Relaxed structures: Pm-3m RbHgF3(110) on I-42d CuGaSe2(110)

3 cells of RbHgF3(110) on 2 of CuGaSe2(110), with [1-11] along [1-10]; the film is strained by +0.8% and −0.5% in the plane and −0.2% along its normal. The learned potential PET-MAD placed the film on the substrate, for up to three pairs of terminations. DFT then relaxed up to 6 Å on each side of the interface, with the rest of the substrate held and the rest of the film rigid, and the same atoms of each slab alone.

The strained slab of Pm-3m RbHgF3(110) alone (63 F, 21 Hg and 21 Rb atoms), relaxed in r2SCAN+rVV10:
105
Lattice="4.6083 6.4309 0 -8.9742 6.4309 0 0 0 34.56" pbc="T T F"
F -6.05 6.47 6.724
F -1.523 6.47 6.723
F 3.004 6.471 6.723
Hg -6.082 4.746 7.873
Hg -1.555 4.745 7.872
Hg 2.973 4.746 7.873
Rb 0.666 1.206 7.967
Rb -3.781 7.636 7.968
Rb 0.747 7.637 7.967
F -3.818 4.661 8.372
F 0.71 4.662 8.373
F -3.737 11.095 8.373
F -1.579 2.787 8.734
F -6.025 9.218 8.733
F -1.499 9.218 8.733
F -6.085 6.338 9.7
F -1.56 6.337 9.7
F 2.967 6.338 9.701
Hg -1.605 1.811 10.883
Hg -6.052 8.242 10.883
Hg -1.524 8.242 10.883
F 0.659 1.972 11.004
F -3.788 8.404 11.005
F 0.74 8.404 11.004
Rb -3.83 5.07 11.139
Rb 0.698 5.071 11.139
Rb -3.749 11.502 11.139
F -1.588 3.391 12.518
F -6.075 6.606 12.518
F -1.547 6.606 12.518
F 2.98 6.606 12.518
F -6.034 9.822 12.518
F -1.507 9.822 12.518
Rb 0.656 1.783 14.116
Hg -6.095 4.999 14.116
F -3.831 4.999 14.116
Hg -1.568 4.999 14.116
F 0.696 4.999 14.116
Hg 2.96 4.999 14.116
Rb -3.791 8.214 14.116
Rb 0.737 8.214 14.116
F -3.751 11.43 14.116
F -1.588 3.391 15.715
F -6.075 6.606 15.715
F -1.547 6.606 15.715
F 2.98 6.606 15.715
F -6.034 9.822 15.715
F -1.507 9.822 15.715
Hg -1.608 1.783 17.314
F 0.656 1.783 17.314
Rb -3.831 4.999 17.314
Rb 0.696 4.999 17.314
Hg -6.055 8.214 17.314
F -3.791 8.214 17.314
Hg -1.527 8.214 17.314
F 0.737 8.214 17.314
Rb -3.751 11.43 17.314
F -1.588 3.391 18.913
F -6.075 6.606 18.913
F -1.547 6.606 18.913
F 2.98 6.606 18.913
F -6.034 9.822 18.913
F -1.507 9.822 18.913
Rb 0.656 1.783 20.512
Hg -6.095 4.999 20.512
F -3.831 4.999 20.512
Hg -1.568 4.999 20.512
F 0.696 4.999 20.512
Hg 2.96 4.999 20.512
Rb -3.791 8.214 20.512
Rb 0.737 8.214 20.512
F -3.751 11.43 20.512
F -1.588 3.391 22.111
F -6.075 6.606 22.111
F -1.547 6.606 22.111
F 2.98 6.606 22.111
F -6.034 9.822 22.111
F -1.507 9.822 22.111
Rb -3.822 4.962 23.631
Rb 0.706 4.962 23.631
Rb -3.741 11.393 23.631
Hg -1.597 1.786 23.727
F 0.665 1.991 23.684
Hg -6.044 8.217 23.727
Hg -1.516 8.217 23.727
F -3.782 8.421 23.684
F 0.746 8.421 23.684
F -6.095 6.32 24.92
F -1.567 6.32 24.92
F 2.96 6.32 24.92
F -1.583 3.07 25.694
F -6.03 9.501 25.694
F -1.502 9.501 25.694
Rb 0.67 1.553 26.686
F -3.828 4.523 26.687
F 0.7 4.523 26.687
Rb -3.777 7.984 26.686
Rb 0.751 7.984 26.686
F -3.747 10.954 26.687
Hg -6.09 4.924 26.848
Hg -1.562 4.924 26.848
Hg 2.965 4.924 26.848
F -6.047 6.758 27.858
F -1.519 6.758 27.858
F 3.008 6.758 27.858
